Relaxed surfaces of Sc2Ru (I4/mmm)

Miller indices refer to the conventional cell with roughly a = 3.2 Å, c = 10.6 Å. A slab's termination, or an adsorbate's site, needn't be the most stable one. Unless it was free, the lattice is the bulk crystal's, which may come from another functional.

A (001) slab (3 Ru and 6 Sc atoms), relaxed in r2SCAN:
9
Lattice="3.2364 0 0 0 3.2364 0 0 0 29.2889" pbc="T T F"
Sc 0 0 7.433
Ru 1.618 1.618 8.904
Sc 0 0 10.459
Sc 1.618 1.618 13.131
Ru 0 0 14.644
Sc 1.618 1.618 16.157
Sc 0 0 18.83
Ru 1.618 1.618 20.385
Sc 0 0 21.856
